Relaxed point defects in CaAl2O4 (P21/c)

Each is one defect in a periodic cell, named by the atoms that it adds and removes. Nearby atoms may have rearranged, and its site needn't be the most stable one. Unless it was free, the lattice is the bulk crystal's, which may come from another functional.

One interstitial Be atom (Al32BeCa16O64), relaxed in r2SCAN with the lattice free:
113
Lattice="-8.0013 -8.6845 0.0449 -7.9229 8.6129 -0.039 -23.0248 -0.0534 -10.1561" pbc="T T T"
O -29.321 0.516 -9.767
O -29.096 3.509 -9.783
O -28.484 -4.817 -9.729
O -37.236 0.482 -9.709
O -27.21 -1.386 -9.605
Be -26.915 -4.638 -9.534
O -35.077 -1.468 -9.478
O -29.871 -2.269 -9.39
O -29.777 6.352 -9.406
Al -25.608 -0.917 -9.068
Al -24.662 -3.808 -9.033
Al -33.431 -1.025 -9.037
Al -28.777 -0.971 -8.975
Ca -30.967 1.959 -8.96
Al -28.694 7.628 -9.015
Al -24.846 4.7 -8.884
Ca -23.259 1.688 -8.847
Al -29.682 -3.871 -8.74
Ca -27.392 2.043 -8.669
Al -29.72 4.757 -8.694
O -31.228 -4.655 -8.636
Ca -27.482 -7.094 -8.316
O -26.076 -4.984 -8.203
O -25.136 -2.311 -8.118
O -33.396 0.443 -8.067
O -25.509 0.557 -8.088
O -24.933 6.287 -8.09
O -25.829 3.573 -7.982
O -23.335 -4.36 -7.886
O -28.429 -0.643 -7.277
O -20.445 -0.496 -7.297
O -20.786 -3.756 -7.196
O -29.371 2.021 -7.194
O -21.568 2.06 -7.195
O -21.058 4.939 -7.14
O -23.186 -0.215 -6.854
O -31.058 -0.251 -6.736
Ca -19.052 -2.249 -6.557
Ca -27.09 -2.299 -6.498
Al -24.795 0.399 -6.473
Al -16.736 0.453 -6.481
Al -25.727 -5.308 -6.428
Ca -23.551 -2.533 -6.367
Al -29.487 0.441 -6.403
Al -21.637 0.46 -6.418
Al -25.648 3.288 -6.256
Ca -23.368 6.171 -6.302
Al -20.921 -5.204 -6.205
Al -20.981 3.42 -6.242
O -19.331 2.84 -5.963
O -16.642 2.109 -5.925
O -24.59 1.987 -5.774
O -19.331 -5.763 -5.692
O -17.31 4.862 -5.616
O -17.545 -0.729 -5.457
O -17.185 -3.824 -5.437
O -25.584 -0.785 -5.447
O -21.788 -4.913 -4.698
O -21.355 0.612 -4.708
O -13.374 0.68 -4.67
O -21.709 3.67 -4.662
O -19.618 -2.963 -4.438
O -22.347 -2.117 -4.413
O -19.618 5.592 -4.393
O -14.348 -2.115 -4.266
Al -21.248 -3.392 -3.964
Al -17.989 5.082 -4
Al -18.033 -3.545 -3.906
Ca -15.521 2.411 -3.866
Al -13.306 -3.441 -3.807
Al -17.368 -0.573 -3.717
Al -22.191 -0.532 -3.682
Al -9.454 -0.548 -3.713
Ca -19.866 2.141 -3.694
Ca -15.699 -6.178 -3.627
Al -14.171 -0.493 -3.624
Ca -11.852 2.224 -3.614
O -15.797 0.134 -3.363
O -7.881 0.121 -3.332
O -17.802 3.586 -3.088
O -9.504 -2.173 -2.99
O -18.055 -4.996 -2.922
O -17.496 -2.164 -2.942
O -18.492 0.488 -2.894
O -10.557 0.498 -2.838
O -13.063 5.011 -2.299
O -13.88 -6.494 -2.103
O -13.037 -3.753 -2.088
O -5.546 -0.64 -2.083
O -13.81 2.231 -2.063
O -15.661 -4.374 -2.007
O -13.432 -0.629 -2.025
Ca -11.576 6.583 -1.614
O -7.643 -4.229 -1.52
Ca -11.542 -2.132 -1.48
Al -9.265 -4.879 -1.378
Al -13.923 3.844 -1.368
Al -14.124 -4.911 -1.337
Ca -15.82 -2.056 -1.256
Ca -7.815 -1.868 -1.322
Al -9.289 3.877 -1.292
Al -10.245 -7.771 -1.157
Al -13.343 0.846 -1.066
Al -5.426 0.837 -1.125
Al -10.193 0.889 -1.145
O -9.049 2.155 -0.836
O -9.14 -6.497 -0.73
O -3.827 1.346 -0.603
O -11.758 1.335 -0.47
O -10.175 -3.753 -0.389
O -9.633 -0.649 -0.425
O -1.69 -0.58 -0.411
O -10.878 4.621 -0.43
